Relaxed structures from a DFT study of interstitial H in amorphous In-Ga-Zn oxide (In:Ga:Zn = 4:1:1)

They can include metastable forms and reference structures, such as a clean host or a free molecule. Learned potentials proposed many of the starting structures, and made any amorphous part.

A periodic cell (Ga12HIn48O102Zn12, charge -1), relaxed in HSE06:
175
Lattice="13.2307 0 0 0 13.2307 0 0 0 13.2307" pbc="T T T"
Ga 2.597 9.944 0.144
O 11.006 4.668 0.338
O 0.787 9.713 0.274
In 8.047 0.426 0.442
Ga 10.958 2.877 0.408
In 7.292 8.756 0.377
O 6.364 12.433 0.391
O 3.421 2.067 0.617
In 9.417 6.01 0.61
Ga 12.764 8.329 0.847
In 12.875 11.353 0.936
In 4.661 5.894 1.019
In 7.242 3.577 1.113
O 11.511 9.733 1.066
O 8.722 10.08 1.106
O 1.007 12.958 1.209
O 11.174 7.091 1.396
H 8.504 1.948 1.45
In 1.93 3.406 1.493
O 11.357 12.77 1.451
O 3.652 12.904 1.506
O 3.367 10.353 1.735
Zn 5.136 11.65 1.7
O 0.389 5.108 1.904
O 8.361 7.483 1.909
In 12.736 1.071 2.076
Ga 4.472 1.177 2.137
O 6.137 9.902 2.054
O 6.058 2.172 2.243
O 11.047 2.424 2.204
O 8.692 4.649 2.218
O 3.252 4.789 2.178
O 3.63 7.347 2.163
In 10.072 8.751 2.259
Zn 1.935 6.388 2.394
O 0.457 7.733 2.404
O 6.018 5.185 2.549
Zn 2.22 11.8 2.558
O 8.298 12.903 2.64
In 7.727 10.898 2.892
O 0.847 2.39 2.982
In 4.502 8.982 2.952
O 0.39 10.827 3.069
In 12.12 6.222 3.155
In 10.327 12.439 3.206
O 5.486 12.947 3.34
O 3.625 2.23 3.384
In 7.553 6.334 3.426
In 10.007 3.546 3.611
O 9.695 10.418 3.632
In 4.797 3.915 3.663
In 7.082 1.089 3.877
O 11.418 8.195 3.872
O 12.127 0.135 3.986
In 0.102 9.031 4.024
O 10.493 5.434 4.223
O 5.912 7.879 4.306
O 1.938 12.658 4.264
O 3.879 10.237 4.462
In 2.322 1.345 4.61
O 8.556 2.445 4.596
Zn 0.095 3.568 4.608
O 0.189 5.544 4.726
O 8.623 7.822 4.857
O 6.925 10.816 4.917
In 0.147 11.927 4.93
O 5.966 2.699 5.058
O 4.015 5.11 5.145
In 5.043 11.924 5.128
O 9.692 12.889 5.143
O 7.577 5.275 5.195
Zn 4.664 6.81 5.171
O 1.514 8.059 5.222
O 11.555 2.913 5.318
In 10.368 9.219 5.404
O 12.285 10.195 5.621
In 11.222 0.878 5.787
O 1.261 2.557 5.761
Ga 7.572 3.537 5.783
In 7.125 8.909 5.792
O 6.662 0.117 5.928
O 3.807 0.305 5.993
In 9.386 6.129 6.009
Ga 0.918 6.512 6.104
In 2.924 9.414 6.107
In 8.265 12.05 6.308
O 1.529 10.886 6.635
O 10.664 7.582 6.704
O 3.861 7.682 6.723
O 8.878 10.043 6.671
In 5.3 1.626 6.769
O 12.628 12.832 6.764
O 9.398 4.233 6.952
Zn 3.653 4.801 6.967
O 4.404 10.913 6.988
O 1.662 5.113 7.174
In 11.231 3.401 7.447
In 2.744 12.372 7.406
O 3.835 2.959 7.544
O 6.953 3.375 7.541
Zn 12.903 10.799 7.511
O 10.296 1.497 7.551
In 1.671 2.834 7.732
O 0.328 7.224 7.75
O 6.424 8.653 7.788
O 8.189 6.276 8.038
O 12.867 2.411 8.304
O 8.898 12.213 8.334
O 1.962 0.83 8.378
In 11.69 7.75 8.401
Ga 8.205 4.473 8.525
O 12.091 5.131 8.501
In 4.765 7.353 8.548
Zn 9.542 10.348 8.541
O 11.519 9.867 8.643
In 12.993 0.419 8.721
O 4.356 5.365 8.727
O 5.344 1.099 8.806
Ga 0.721 5.556 8.763
Ga 7.622 7.732 8.943
In 5.058 10.589 8.905
Ga 9.729 0.529 8.987
Zn 5.41 3.443 9.001
O 0.355 11.765 9.235
O 3.419 11.955 9.373
Zn 6.868 0.19 9.552
O 1.503 3.845 9.615
O 8.888 8.835 9.592
O 4.139 8.933 9.727
O 9.66 4.075 9.758
In 3.477 0.956 9.912
O 8.353 1.287 9.913
O 11.256 0.222 9.987
O 6.982 4.169 10.081
Ga 11.155 5.074 10.126
O 1.677 6.379 10.119
O 6.295 11.679 10.08
O 10.973 6.955 10.226
O 6.354 7.184 10.191
O 0.836 9.567 10.449
Zn 2.018 11.082 10.374
In 3.135 4.868 10.504
O 4.15 2.996 10.575
In 12.305 10.671 10.556
Ga 9.85 8.22 11.073
O 1.695 1.083 11.239
In 8.435 2.96 11.225
In 0.566 2.806 11.349
O 12.362 4.338 11.255
In 1.378 7.91 11.398
O 10.7 9.759 11.499
In 4.861 8.129 11.608
O 4.408 0.415 11.74
In 6.479 5.546 11.659
O 4.299 6.031 11.697
In 5.362 11.749 11.962
In 11.13 0.32 12.135
O 2.98 11.363 12.198
O 12.424 11.946 12.175
O 5.899 9.762 12.315
O 9.885 2.038 12.43
In 4.957 2.381 12.408
O 8.853 7.589 12.437
O 3.021 8.389 12.525
O 7.011 2.016 12.564
O 8.192 4.695 12.628
O 9.377 12.51 12.591
O 1.482 4.065 12.748
O 13.16 7.212 12.658
In 2.52 0.18 12.986
Zn 10.005 10.75 13.016
O 12.499 1.897 13.062
In 12.949 5.239 13.133
O 5.542 4.239 13.207
O 6.063 7.114 13.205

A periodic cell (Ga12HIn48O102Zn12, charge +1), relaxed in r2SCAN:
175
Lattice="13.2307 0 0 0 13.2307 0 0 0 13.2307" pbc="T T T"
O 6.057 7.09 0.013
Ga 2.56 9.913 0.149
O 0.745 9.679 0.226
In 8.034 0.268 0.3
O 10.998 4.662 0.291
Ga 10.959 2.88 0.447
In 7.276 8.748 0.403
O 6.323 12.354 0.359
In 9.414 6.006 0.621
O 3.47 2.029 0.671
Ga 12.705 8.314 0.836
In 12.887 11.342 0.928
In 4.593 5.896 1.001
O 11.479 9.749 1.095
O 8.694 10.11 1.12
In 7.153 3.699 1.175
O 1.03 12.95 1.229
In 1.966 3.401 1.426
O 11.141 7.095 1.412
O 11.367 12.812 1.362
Zn 5.087 11.539 1.635
O 3.687 12.876 1.567
O 3.332 10.318 1.738
O 0.414 5.058 1.856
O 8.342 7.456 1.933
In 12.776 1.07 2.08
O 6.126 9.865 2.081
Ga 4.63 1.102 2.163
O 6.29 2.04 2.194
O 11.057 2.391 2.226
O 8.745 4.552 2.205
O 3.263 4.748 2.237
O 3.589 7.307 2.216
In 10.025 8.77 2.3
Zn 1.901 6.356 2.45
O 0.424 7.714 2.393
O 8.378 13.031 2.441
O 6.029 5.167 2.556
Zn 2.224 11.767 2.584
In 7.671 11.014 2.865
O 0.925 2.38 2.973
In 4.47 8.953 2.977
O 0.368 10.845 3.054
In 10.346 12.452 3.142
In 12.107 6.25 3.161
O 5.645 12.863 3.313
O 3.838 2.145 3.452
In 7.492 6.403 3.497
In 10.095 3.576 3.634
O 9.648 10.479 3.641
In 4.777 3.96 3.744
In 7.189 1.065 3.934
O 11.387 8.222 3.89
O 12.106 0.145 3.971
In 0.09 9.044 4.016
O 10.471 5.49 4.253
O 1.94 12.645 4.268
O 5.89 7.867 4.354
In 2.333 1.35 4.524
O 3.84 10.241 4.454
O 8.662 2.442 4.626
Zn 0.149 3.588 4.599
O 0.231 5.552 4.678
O 8.596 7.865 4.878
O 6.927 10.849 4.924
In 0.136 11.947 4.95
O 9.564 12.98 5.043
O 6.047 2.767 5.111
In 5.027 11.917 5.109
O 3.957 5.139 5.206
Zn 4.618 6.837 5.23
O 1.527 8.054 5.188
O 11.584 2.947 5.3
O 7.564 5.296 5.264
In 10.352 9.272 5.426
O 12.273 10.212 5.63
O 1.321 2.576 5.725
In 11.149 0.901 5.763
Ga 7.686 3.543 5.758
In 7.096 8.955 5.836
O 6.673 0.158 5.953
O 3.801 0.295 5.968
In 9.385 6.192 6.038
Ga 0.939 6.515 6.09
In 2.893 9.418 6.125
In 8.266 12.069 6.335
O 1.491 10.905 6.628
In 5.253 1.612 6.748
O 10.664 7.633 6.729
O 8.859 10.069 6.726
O 3.809 7.671 6.785
O 12.54 12.85 6.767
O 9.385 4.303 7.029
Zn 3.648 4.853 7.045
O 4.386 10.907 6.971
O 1.652 5.098 7.165
In 11.256 3.437 7.424
In 2.743 12.366 7.411
O 10.201 1.565 7.522
Zn 12.878 10.818 7.518
O 3.893 2.994 7.573
O 7.154 3.154 7.606
In 1.69 2.841 7.709
O 0.368 7.237 7.741
O 6.359 8.742 7.853
H 7.645 2.414 8.022
O 8.124 6.357 8.066
O 12.868 2.418 8.258
O 1.974 0.842 8.371
In 11.735 7.784 8.411
O 8.902 12.264 8.378
O 12.091 5.157 8.498
In 4.671 7.331 8.636
Zn 9.534 10.385 8.594
In 13 0.432 8.722
Ga 8.283 4.621 8.655
O 11.499 9.901 8.656
O 5.38 1.144 8.828
O 4.308 5.332 8.836
Ga 0.738 5.556 8.765
In 5.103 10.532 8.868
Ga 9.749 0.587 9.007
Ga 7.566 7.819 9
Zn 5.289 3.452 9.114
O 0.367 11.775 9.216
O 3.458 11.953 9.383
Zn 6.886 0.143 9.535
O 1.488 3.82 9.603
O 8.857 8.89 9.651
O 8.303 1.4 9.83
O 4.075 8.958 9.781
In 3.479 0.932 9.927
O 9.663 4.119 9.866
O 11.262 0.365 10.035
O 6.964 4.173 10.049
Ga 11.192 5.108 10.145
O 6.33 11.646 10.063
O 1.652 6.363 10.155
O 10.969 6.969 10.221
O 6.305 7.196 10.22
Zn 2.054 11.047 10.341
O 0.859 9.552 10.374
In 12.333 10.665 10.56
O 4.11 2.97 10.656
In 3.005 4.809 10.724
Ga 9.851 8.214 11.091
O 12.381 4.316 11.245
O 1.705 1.04 11.255
In 0.544 2.749 11.308
In 8.447 2.961 11.304
In 1.334 7.922 11.414
O 10.776 9.701 11.542
In 6.445 5.555 11.664
In 4.814 8.125 11.652
O 4.429 0.388 11.753
O 4.26 6.023 11.785
In 5.304 11.687 11.91
In 11.157 0.286 12.207
O 2.985 11.327 12.201
O 12.513 11.962 12.154
O 5.882 9.737 12.338
O 8.836 7.584 12.449
In 4.985 2.322 12.45
O 9.393 12.398 12.451
O 1.585 4.085 12.63
O 8.156 4.692 12.637
O 13.074 7.208 12.628
O 2.978 8.326 12.592
O 9.741 1.918 12.69
O 7.074 1.997 12.706
In 2.547 0.153 13.018
O 12.495 1.933 13.04
Zn 10.018 10.674 13.023
In 12.97 5.222 13.096
O 5.496 4.216 13.203

A periodic cell (Ga12HIn48O102Zn12, charge +1), relaxed in HSE06:
175
Lattice="13.2307 0 0 0 13.2307 0 0 0 13.2307" pbc="T T T"
O 6.048 7.09 0.006
Ga 2.57 9.925 0.146
O 10.997 4.655 0.241
In 8.016 0.269 0.305
O 0.763 9.698 0.268
Ga 10.949 2.877 0.44
In 7.283 8.731 0.392
O 6.317 12.354 0.352
In 9.415 5.979 0.625
O 3.482 2.041 0.675
Ga 12.733 8.318 0.85
In 12.877 11.344 0.932
In 4.625 5.897 1.026
O 11.492 9.732 1.094
O 8.702 10.07 1.116
In 7.148 3.686 1.16
O 1.017 12.95 1.213
O 11.151 7.075 1.416
O 11.371 12.796 1.402
In 1.971 3.407 1.459
O 3.675 12.898 1.576
O 3.346 10.336 1.735
Zn 5.096 11.575 1.661
O 0.404 5.084 1.89
O 8.348 7.427 1.943
In 12.766 1.06 2.087
O 8.779 4.469 2.133
O 6.136 9.876 2.084
Ga 4.609 1.13 2.163
O 6.281 2.038 2.192
O 11.084 2.406 2.218
O 3.272 4.764 2.231
O 3.619 7.317 2.221
In 10.04 8.748 2.279
Zn 1.911 6.38 2.43
O 0.427 7.728 2.416
O 8.361 13.002 2.451
O 6.048 5.163 2.57
Zn 2.207 11.78 2.582
In 7.698 10.978 2.863
O 0.921 2.367 2.961
In 4.476 8.978 2.963
O 0.367 10.841 3.074
In 12.115 6.248 3.168
In 10.339 12.446 3.158
O 5.613 12.882 3.33
O 3.817 2.174 3.448
In 7.446 6.461 3.521
In 10.079 3.558 3.614
O 9.657 10.465 3.626
In 4.773 3.972 3.743
In 7.166 1.055 3.92
O 11.382 8.219 3.887
O 12.097 0.14 3.984
In 0.076 9.047 4.027
O 10.481 5.459 4.23
O 1.91 12.668 4.268
O 5.89 7.884 4.359
In 2.323 1.359 4.512
O 3.858 10.233 4.466
O 8.635 2.439 4.598
Zn 0.139 3.595 4.635
O 0.194 5.563 4.721
O 8.586 7.86 4.893
O 6.936 10.85 4.92
In 0.124 11.946 4.949
O 6.023 2.759 5.106
In 5.038 11.912 5.115
O 9.579 12.973 5.054
O 4.01 5.157 5.208
O 7.602 5.283 5.227
Zn 4.595 6.882 5.249
O 1.495 8.075 5.227
O 11.578 2.925 5.307
In 10.352 9.263 5.417
O 12.264 10.216 5.627
O 1.377 2.617 5.719
Ga 7.655 3.537 5.723
In 11.154 0.891 5.774
In 7.11 8.968 5.84
O 6.675 0.156 5.947
O 3.799 0.285 5.962
In 9.407 6.169 6.009
Ga 0.91 6.529 6.117
In 2.88 9.442 6.121
In 8.272 12.077 6.33
O 1.496 10.922 6.639
In 5.238 1.6 6.734
O 10.651 7.626 6.718
O 8.871 10.081 6.705
O 3.805 7.718 6.794
O 12.542 12.846 6.771
O 9.42 4.318 7.046
Zn 3.631 4.836 7.026
O 4.386 10.921 6.977
O 1.649 5.114 7.18
In 11.261 3.423 7.42
In 2.746 12.378 7.409
O 10.205 1.559 7.526
Zn 12.871 10.822 7.522
O 3.895 2.988 7.567
O 7.18 3.157 7.574
In 1.691 2.829 7.715
O 0.32 7.219 7.767
O 6.373 8.73 7.836
H 7.685 2.42 7.958
O 8.121 6.345 8.056
O 12.88 2.393 8.212
O 1.979 0.839 8.385
In 11.693 7.777 8.41
O 8.901 12.263 8.365
O 12.091 5.115 8.513
In 4.697 7.345 8.617
Zn 9.531 10.376 8.585
In 12.989 0.427 8.722
Ga 8.307 4.622 8.652
O 11.502 9.886 8.662
O 5.371 1.151 8.812
O 4.329 5.352 8.796
Ga 0.718 5.541 8.775
In 5.074 10.546 8.872
Ga 9.739 0.584 9.007
Ga 7.571 7.804 8.986
Zn 5.32 3.412 9.096
O 0.335 11.778 9.242
O 3.438 11.956 9.376
Zn 6.87 0.154 9.541
O 1.504 3.809 9.608
O 8.863 8.867 9.639
O 4.106 8.95 9.772
In 3.477 0.931 9.938
O 8.304 1.385 9.852
O 9.659 4.123 9.891
O 11.254 0.383 10.029
O 6.971 4.165 10.033
O 1.655 6.355 10.146
O 6.292 11.656 10.062
Ga 11.199 5.091 10.161
O 10.963 6.956 10.215
O 6.316 7.193 10.213
O 0.861 9.561 10.43
Zn 2.035 11.073 10.358
O 4.124 2.976 10.647
In 3.068 4.836 10.609
In 12.325 10.639 10.573
Ga 9.843 8.197 11.09
O 12.427 4.341 11.243
O 1.724 1.059 11.281
In 8.437 2.961 11.308
In 0.573 2.768 11.352
In 1.353 7.904 11.407
O 10.754 9.691 11.528
In 6.438 5.55 11.649
In 4.827 8.123 11.645
O 4.439 0.397 11.75
O 4.276 6.023 11.737
In 5.305 11.683 11.917
In 11.139 0.296 12.188
O 2.998 11.345 12.21
O 12.438 11.932 12.168
O 5.891 9.73 12.334
In 4.974 2.337 12.448
O 8.847 7.57 12.463
O 9.389 12.414 12.487
O 8.133 4.697 12.619
O 2.989 8.352 12.565
O 9.719 1.924 12.693
O 7.058 1.998 12.712
O 1.539 4.06 12.713
O 13.132 7.204 12.662
In 2.558 0.164 13.03
O 12.459 1.91 13.011
Zn 10.023 10.677 13.017
In 12.968 5.225 13.124
O 5.492 4.226 13.209

A periodic cell (Ga12HIn48O102Zn12, charge +1), relaxed in r2SCAN:
175
Lattice="13.2307 0 0 0 13.2307 0 0 0 13.2307" pbc="T T T"
Ga 2.578 9.919 0.135
O 0.764 9.652 0.225
In 8.07 0.283 0.271
O 6.365 12.356 0.34
O 10.986 4.621 0.41
In 7.294 8.772 0.376
Ga 10.925 2.837 0.536
O 3.45 2.041 0.617
In 9.417 6.013 0.63
Ga 12.707 8.295 0.834
In 4.57 5.938 0.933
In 12.913 11.324 0.947
O 11.496 9.738 1.096
O 8.718 10.116 1.119
In 7.123 3.717 1.172
O 1.037 12.955 1.227
In 1.922 3.358 1.431
O 11.134 7.097 1.418
O 11.381 12.788 1.385
O 3.693 12.883 1.508
Zn 5.108 11.574 1.616
O 3.342 10.337 1.723
O 0.376 5.059 1.892
O 8.345 7.482 1.91
Ga 4.578 1.124 2.147
In 12.765 1.059 2.093
O 3.212 4.777 2.137
O 6.135 9.895 2.053
O 6.203 2.121 2.241
O 8.683 4.591 2.245
O 3.588 7.318 2.204
O 10.947 2.322 2.321
In 10.034 8.782 2.311
Zn 1.887 6.367 2.402
O 0.419 7.71 2.393
O 8.354 13.071 2.448
O 5.975 5.201 2.529
Zn 2.246 11.797 2.565
In 7.693 11.028 2.836
In 4.476 8.974 2.94
O 0.853 2.4 3.008
O 0.4 10.835 3.056
In 12.098 6.227 3.162
In 10.334 12.507 3.155
O 3.647 2.187 3.33
O 5.591 12.923 3.301
In 7.461 6.43 3.443
In 4.647 3.975 3.614
O 9.667 10.519 3.645
In 9.993 3.576 3.678
In 7.157 1.102 3.931
O 11.392 8.217 3.895
O 12.125 0.122 3.999
In 0.098 9.035 4.012
O 10.456 5.476 4.274
O 5.895 7.896 4.308
O 1.956 12.665 4.252
O 3.849 10.25 4.435
In 2.325 1.362 4.605
Zn 0.119 3.571 4.593
O 8.471 2.617 4.747
O 0.19 5.532 4.708
O 8.618 7.897 4.842
O 6.938 10.883 4.888
O 5.791 2.727 5.028
In 0.174 11.931 4.951
O 9.543 13.1 5.037
In 5.025 11.929 5.083
O 3.951 5.145 5.156
Zn 4.63 6.837 5.166
O 1.535 8.041 5.18
O 7.514 5.407 5.258
O 11.576 2.935 5.375
In 10.364 9.281 5.423
O 12.29 10.211 5.633
Ga 7.218 3.679 5.696
In 11.208 0.874 5.802
O 1.204 2.514 5.803
In 7.108 8.98 5.786
O 6.667 0.175 5.923
O 3.805 0.293 5.976
In 9.37 6.208 6.015
Ga 0.939 6.508 6.08
In 2.92 9.402 6.1
In 8.277 12.107 6.314
H 9.367 3.441 6.51
O 1.522 10.886 6.612
O 10.651 7.634 6.731
O 3.848 7.665 6.74
O 8.869 10.107 6.699
In 5.276 1.587 6.79
O 12.604 12.844 6.801
O 9.583 4.237 7.031
Zn 3.673 4.841 6.999
O 4.435 10.893 6.954
O 1.673 5.105 7.154
In 2.775 12.332 7.417
O 3.877 2.979 7.546
In 11.501 3.382 7.52
O 6.986 3.466 7.524
Zn 12.911 10.792 7.518
O 10.339 1.587 7.59
O 0.361 7.244 7.729
In 1.739 2.829 7.754
O 6.434 8.668 7.797
O 8.269 6.252 8.059
O 8.938 12.296 8.347
O 2.022 0.811 8.365
In 11.728 7.793 8.412
O 12.145 5.144 8.524
O 12.98 2.388 8.557
Ga 8.172 4.475 8.629
In 4.745 7.338 8.575
Zn 9.545 10.402 8.574
O 11.516 9.907 8.656
In 13.068 0.366 8.791
O 5.414 1.124 8.836
O 4.36 5.341 8.776
Ga 0.789 5.605 8.762
Ga 7.65 7.736 8.934
In 5.155 10.547 8.856
Ga 9.793 0.594 9.044
Zn 5.388 3.437 9.027
O 0.434 11.708 9.219
O 3.497 11.926 9.384
Zn 6.949 0.171 9.531
O 1.545 3.889 9.602
O 8.901 8.859 9.594
O 4.138 8.955 9.732
O 9.644 4.078 9.818
In 3.509 0.927 9.918
O 8.398 1.302 10.007
O 6.373 11.663 10.048
O 11.307 0.281 10.059
O 6.968 4.122 10.13
Ga 11.152 5.091 10.13
O 1.728 6.41 10.127
O 10.979 6.952 10.215
O 6.37 7.167 10.17
Zn 2.1 10.989 10.335
O 0.879 9.51 10.4
O 4.154 2.973 10.593
In 3.118 4.846 10.61
In 12.365 10.643 10.575
Ga 9.857 8.207 11.071
O 1.684 1.056 11.214
In 0.544 2.788 11.231
In 8.469 2.958 11.335
O 12.301 4.278 11.268
In 1.354 7.891 11.461
O 10.793 9.682 11.535
In 4.854 8.141 11.601
O 4.436 0.398 11.744
In 6.493 5.572 11.662
O 4.291 6.05 11.756
In 5.332 11.708 11.891
In 11.189 0.277 12.23
O 2.995 11.331 12.184
O 12.54 11.94 12.173
O 5.914 9.753 12.295
In 4.984 2.351 12.419
O 8.84 7.581 12.429
O 9.434 12.382 12.467
O 13.084 7.162 12.648
O 3.03 8.338 12.581
O 9.724 1.89 12.747
O 1.511 4.048 12.662
O 8.184 4.698 12.661
O 7.065 2.025 12.759
In 2.529 0.165 12.982
Zn 10.06 10.663 13.026
O 12.468 1.914 13.129
In 12.935 5.172 13.121
O 5.491 4.246 13.176
O 6.075 7.115 13.217

A periodic cell (Ga12HIn48O102Zn12, charge +1), relaxed in HSE06:
175
Lattice="13.2307 0 0 0 13.2307 0 0 0 13.2307" pbc="T T T"
Ga 2.588 9.928 0.134
In 8.048 0.291 0.285
O 0.781 9.67 0.264
O 6.351 12.367 0.344
O 10.969 4.612 0.359
In 7.296 8.758 0.368
Ga 10.907 2.831 0.529
O 3.469 2.053 0.628
In 9.413 5.998 0.631
Ga 12.736 8.296 0.848
In 12.899 11.324 0.948
In 4.594 5.938 0.957
O 11.507 9.718 1.088
O 8.721 10.082 1.111
In 7.11 3.713 1.163
O 1.023 12.951 1.209
O 11.142 7.074 1.422
O 11.378 12.767 1.423
In 1.934 3.358 1.476
O 3.679 12.906 1.526
Zn 5.109 11.605 1.647
O 3.356 10.351 1.722
O 0.355 5.078 1.935
O 8.35 7.463 1.914
Ga 4.571 1.149 2.147
In 12.746 1.052 2.085
O 3.217 4.792 2.146
O 6.144 9.907 2.057
O 6.213 2.11 2.236
O 8.683 4.561 2.213
O 3.605 7.334 2.188
O 10.952 2.341 2.317
In 10.048 8.762 2.288
Zn 1.891 6.381 2.398
O 0.423 7.721 2.416
O 5.982 5.193 2.538
O 8.344 13.045 2.463
Zn 2.224 11.805 2.56
In 7.716 10.997 2.832
In 4.487 8.988 2.928
O 0.847 2.378 2.996
O 0.392 10.832 3.071
In 12.103 6.229 3.177
In 10.329 12.492 3.173
O 3.648 2.212 3.336
O 5.567 12.938 3.319
In 7.449 6.442 3.449
In 4.648 3.991 3.63
O 9.671 10.5 3.628
In 9.967 3.571 3.656
In 7.14 1.091 3.923
O 11.389 8.217 3.887
O 12.113 0.122 4.007
In 0.086 9.04 4.021
O 10.466 5.446 4.265
O 5.907 7.897 4.294
O 1.928 12.672 4.255
O 3.877 10.235 4.449
In 2.317 1.359 4.577
Zn 0.121 3.579 4.614
O 8.467 2.593 4.723
O 0.165 5.546 4.745
O 8.619 7.881 4.847
O 6.947 10.878 4.884
In 0.155 11.933 4.946
O 5.796 2.729 5.033
In 5.038 11.92 5.09
O 9.563 13.074 5.054
O 3.993 5.17 5.154
O 7.554 5.377 5.229
Zn 4.624 6.88 5.185
O 1.499 8.068 5.219
O 11.594 2.914 5.391
In 10.364 9.27 5.412
O 12.279 10.217 5.627
Ga 7.237 3.66 5.693
In 11.207 0.869 5.806
O 1.286 2.563 5.783
In 7.127 8.979 5.769
O 6.667 0.167 5.917
O 3.8 0.282 5.962
In 9.384 6.19 5.998
Ga 0.913 6.524 6.108
In 2.905 9.428 6.095
In 8.279 12.108 6.31
H 9.383 3.431 6.516
O 1.523 10.902 6.625
O 10.645 7.625 6.718
O 3.842 7.714 6.739
O 8.883 10.116 6.677
In 5.253 1.575 6.764
O 12.605 12.845 6.8
O 9.603 4.225 7.027
Zn 3.659 4.83 6.978
O 4.43 10.915 6.966
O 1.673 5.125 7.171
In 2.767 12.352 7.408
O 3.885 2.98 7.543
In 11.51 3.37 7.509
O 7.019 3.459 7.52
Zn 12.901 10.801 7.52
O 10.345 1.583 7.589
O 6.469 8.608 7.748
In 1.75 2.819 7.753
O 0.312 7.226 7.755
O 8.301 6.228 8.052
O 8.927 12.299 8.338
O 2.027 0.812 8.38
In 11.687 7.786 8.412
O 13.002 2.374 8.493
O 12.144 5.104 8.539
In 4.79 7.364 8.537
Ga 8.193 4.467 8.634
Zn 9.542 10.395 8.561
O 4.402 5.374 8.717
O 11.517 9.894 8.658
In 13.047 0.371 8.787
O 5.401 1.122 8.808
Ga 0.769 5.591 8.771
Ga 7.669 7.71 8.911
In 5.096 10.593 8.876
Ga 9.777 0.602 9.037
Zn 5.43 3.393 9.004
O 0.39 11.721 9.249
O 3.456 11.939 9.377
Zn 6.934 0.18 9.528
O 1.57 3.877 9.609
O 8.915 8.832 9.573
O 4.181 8.948 9.714
O 9.645 4.073 9.842
In 3.508 0.934 9.926
O 8.386 1.306 10.006
O 11.292 0.321 10.056
O 6.976 4.121 10.126
Ga 11.164 5.07 10.146
O 1.726 6.397 10.121
O 6.329 11.68 10.056
O 10.976 6.936 10.212
O 6.394 7.165 10.157
Zn 2.061 11.032 10.365
In 3.193 4.882 10.479
O 0.876 9.523 10.453
O 4.172 2.983 10.579
In 12.349 10.616 10.586
Ga 9.847 8.19 11.068
O 1.705 1.079 11.245
In 0.59 2.815 11.273
In 8.454 2.957 11.341
O 12.347 4.294 11.272
In 1.372 7.874 11.448
O 10.762 9.676 11.518
In 6.486 5.573 11.65
In 4.869 8.141 11.587
O 4.441 0.409 11.74
O 4.311 6.054 11.7
In 5.332 11.71 11.911
In 11.162 0.283 12.214
O 3.003 11.352 12.197
O 12.459 11.909 12.184
O 5.919 9.75 12.294
In 4.97 2.37 12.413
O 8.845 7.569 12.437
O 3.04 8.368 12.542
O 9.418 12.401 12.5
O 8.158 4.702 12.656
O 13.146 7.154 12.683
O 9.69 1.896 12.754
O 7.043 2.029 12.76
O 1.448 4.01 12.765
In 2.543 0.178 12.998
Zn 10.058 10.669 13.017
O 12.421 1.876 13.126
O 5.481 4.259 13.18
In 12.922 5.176 13.162
O 6.063 7.117 13.21
